Relaxed point defects in ZnGeP2 (I-42d)

Each is one defect in a periodic cell, named by the atoms that it adds and removes. Nearby atoms may have rearranged, and its site needn't be the most stable one. Unless it was free, the lattice is the bulk crystal's, which may come from another functional.

Sb in place of one Ge atom (Ge11P24SbZn12, charge -1), relaxed in r2SCAN:
48
Lattice="2.7233 -8.1698 -5.3642 2.7233 8.1698 -5.3642 8.1698 -2.7233 5.3642" pbc="T T T"
Zn 5.503 -2.696 -8.084
P 7.056 -1.377 -6.921
P 3.972 1.518 -6.823
P 4.12 -4.043 -6.688
Sb 5.158 -0.321 -5.511
Ge 5.477 -5.399 -5.354
Zn 8.187 -2.754 -5.447
Zn 2.735 -2.726 -5.288
Zn 13.561 -2.699 -5.314
Zn 8.132 2.594 -5.338
P 4.16 -6.811 -4.05
P 9.502 -1.37 -4.105
P 6.682 1.239 -4.062
P 4.096 4.067 -4.064
P 12.201 -4.059 -3.989
P 6.795 -4.021 -4.014
P 3.811 -1.526 -3.573
Ge 5.608 -8.187 -2.821
Zn 2.761 -5.432 -2.744
Zn 8.208 -5.376 -2.678
Ge 10.839 -2.657 -2.711
Zn 8.145 -0.029 -2.736
Ge 5.427 2.687 -2.739
Ge 10.876 2.685 -2.689
Ge 5.413 -2.767 -2.579
Zn 2.576 0.058 -2.464
P 9.538 -9.501 -1.368
P 6.842 -6.813 -1.392
P 9.476 1.366 -1.364
P 6.8 4.038 -1.394
P 4.095 -4.161 -1.291
P 9.582 -4.031 -1.299
P 6.866 -1.421 -1.345
P 4.086 1.415 -1.317
P 1.24 -1.426 -1.249
Zn 5.528 0.019 -0.083
Ge 8.15 -8.181 -0.044
Ge 2.732 -2.751 -0.035
Ge 8.179 -2.739 0.036
Zn 10.829 0.031 -0.009
Ge 8.166 2.745 -0.024
P 4.177 -1.379 1.193
P 9.482 -6.836 1.305
P 6.814 -4.14 1.33
P 6.826 1.394 1.333
P 9.51 -1.348 1.388
Zn 5.455 -2.735 2.643
Ge 8.178 0.055 2.689

Sb in place of one Ge atom (Ge11P24SbZn12, atomic moments summing to 0.5 μB), relaxed in r2SCAN:
48
Lattice="2.7233 -8.1698 -5.3642 2.7233 8.1698 -5.3642 8.1698 -2.7233 5.3642" pbc="T T T"
Zn 5.447 -2.744 -8.1
P 6.979 -1.432 -6.902
P 3.982 1.459 -6.821
P 4.09 -4.09 -6.709
Ge 5.449 -5.431 -5.369
Zn 8.178 -2.75 -5.398
Sb 5.355 -0.129 -5.398
Ge 10.869 -0.017 -5.393
Zn 8.179 2.684 -5.352
Zn 13.572 -2.723 -5.337
P 9.504 -1.363 -4.07
P 4.101 4.065 -4.062
P 4.121 -6.818 -4.049
P 6.777 -4.062 -4.026
P 12.202 -4.081 -4.01
P 6.802 1.381 -3.967
P 3.881 -1.514 -3.764
Ge 5.54 -8.182 -2.792
Zn 2.748 -5.43 -2.737
Zn 8.169 -5.428 -2.689
Ge 10.837 -2.706 -2.721
Zn 8.176 -0.022 -2.678
Ge 5.432 2.743 -2.684
Ge 10.88 2.705 -2.69
Ge 5.421 -2.778 -2.621
Zn 2.624 0.031 -2.562
P 9.528 -9.511 -1.354
P 6.808 -6.837 -1.368
P 6.828 -1.413 -1.353
P 6.816 4.062 -1.352
P 4.077 -4.129 -1.305
P 9.54 -4.061 -1.336
P 1.291 -1.413 -1.286
P 4.082 1.401 -1.339
P 9.509 1.381 -1.344
Zn 5.491 0.01 -0.06
Zn 10.862 -5.485 0.006
Ge 2.728 -2.735 -0.015
Ge 8.177 -2.732 0.008
Zn 10.849 0.014 -0.005
Ge 8.16 2.724 -0.012
P 9.474 -6.831 1.319
P 6.831 -4.099 1.335
P 4.142 -1.374 1.251
P 6.816 1.372 1.332
P 9.506 -1.358 1.358
Zn 5.454 -2.728 2.66
Ge 8.161 0.017 2.676

Sb in place of one Ge atom (Ge31P64SbZn32, charge +1), relaxed in r2SCAN:
128
Lattice="0 -10.893 -10.7285 -10.893 0 -10.7285 10.893 0 -10.7285" pbc="T T T"
P -1.45 -9.467 -28.253
P -4.113 -9.533 -25.476
P -1.34 -6.807 -25.482
P 1.419 -9.458 -25.385
Zn -2.757 -10.865 -24.097
Ge -0.021 -8.131 -24.095
P -6.809 -9.517 -22.802
P -1.362 -9.506 -22.779
P 4.086 -9.504 -22.79
P -4.084 -6.829 -22.796
P 1.367 -6.813 -22.78
P -1.363 -4.066 -22.803
Zn -5.436 -10.885 -21.466
Zn -0.012 -5.441 -21.454
Ge -2.731 -8.163 -21.443
Ge 2.721 -8.172 -21.446
P -9.507 -9.537 -20.128
P -4.064 -9.535 -20.108
P 1.383 -9.535 -20.111
P 6.807 -9.526 -20.136
P -6.828 -6.815 -20.115
P -1.382 -6.808 -20.108
P 4.063 -6.809 -20.115
P -4.068 -4.085 -20.116
P 1.395 -4.095 -20.127
P -1.388 -1.361 -20.128
Ge -8.124 -10.881 -18.82
Zn -5.444 -8.169 -18.773
Zn -0.003 -8.176 -18.773
Zn 5.438 -8.172 -18.776
Ge -8.163 -5.45 -18.775
Ge 2.723 -5.455 -18.773
Ge -2.732 -5.449 -18.776
Zn -0.025 -2.761 -18.82
Zn -5.451 -2.732 -18.773
P 1.451 -1.433 -17.528
P -6.807 -9.557 -17.428
P -1.362 -9.558 -17.431
P 4.083 -9.554 -17.432
P -9.533 -6.787 -17.434
P -4.084 -6.791 -17.429
P 1.36 -6.792 -17.434
P 6.798 -6.783 -17.441
P -6.81 -4.111 -17.428
P -1.363 -4.11 -17.434
P 4.095 -4.118 -17.441
P -4.088 -1.342 -17.429
Zn -2.721 -8.176 -16.095
Zn 2.72 -8.175 -16.094
Zn -8.142 -8.14 -16.109
Zn 8.131 -8.14 -16.072
Ge -5.446 -5.451 -16.094
Ge -0.002 -5.457 -16.094
Ge 5.447 -5.45 -16.089
Zn -2.754 -2.759 -16.11
Zn 2.762 -2.758 -16.074
Sb 0 -0.006 -16.101
P 1.337 -9.534 -14.753
P -1.343 -6.811 -14.752
P 4.106 -6.814 -14.755
P 1.34 -4.091 -14.754
P 6.785 -4.086 -14.754
P -6.789 -1.365 -14.751
P -4.104 -9.535 -14.75
P -6.781 -6.805 -14.745
P -9.551 -4.088 -14.75
P -4.114 -4.096 -14.745
P -1.423 -1.441 -14.655
P 4.112 -1.365 -14.747
Ge -5.443 -8.174 -13.411
Ge -0.002 -8.173 -13.414
Ge 5.443 -8.166 -13.404
Zn -2.724 -5.455 -13.413
Zn 2.727 -5.455 -13.413
Zn -8.168 -5.444 -13.413
Zn 8.164 -5.445 -13.413
Ge 0.019 -2.767 -13.366
Ge -5.45 -2.725 -13.412
Ge 5.449 -2.733 -13.404
Zn 2.755 -0.032 -13.369
P -1.363 -9.513 -12.073
P -4.088 -6.83 -12.072
P 1.36 -6.833 -12.073
P -6.804 -4.07 -12.072
P -1.368 -4.086 -12.051
P 4.082 -4.07 -12.069
P -9.53 -1.387 -12.073
P -4.087 -1.396 -12.06
P 1.361 -1.392 -12.051
P 6.806 -1.383 -12.072
Ge -2.726 -8.173 -10.741
Ge 2.729 -8.168 -10.738
Zn -5.445 -5.45 -10.729
Zn 0.01 -5.458 -10.724
Zn 5.445 -5.451 -10.729
Ge -8.165 -2.727 -10.741
Ge -2.721 -2.728 -10.716
Ge 2.731 -2.736 -10.715
Ge 8.163 -2.732 -10.737
Zn 0 -0.003 -10.718
Zn 5.436 -0.013 -10.736
P -1.395 -6.806 -9.397
P -4.064 -4.09 -9.386
P 1.382 -4.092 -9.38
P -6.806 -1.373 -9.408
P -1.382 -1.366 -9.381
P 4.063 -1.365 -9.38
Zn 0.024 -8.138 -8.09
Ge 8.125 -0.017 -8.089
Ge -2.723 -5.444 -8.044
Zn -5.438 -2.728 -8.047
Zn 0.003 -2.725 -8.044
Ge -2.722 -0.004 -8.041
Ge 2.722 -0.003 -8.041
P -1.361 -4.107 -6.705
P -4.085 -1.345 -6.704
P 1.363 -1.344 -6.703
Ge 0.002 -5.441 -5.365
Zn -2.721 -2.726 -5.365
Zn 2.722 -2.726 -5.365
Ge -5.438 -0.004 -5.362
Ge 0.001 -0.005 -5.365
Ge 5.438 -0.001 -5.362
P -1.339 -1.366 -4.025
Ge 0.001 -2.725 -2.685
Zn -2.72 -0.007 -2.687
Zn 2.72 -0.001 -2.688
Zn 0 -0.004 -0.015
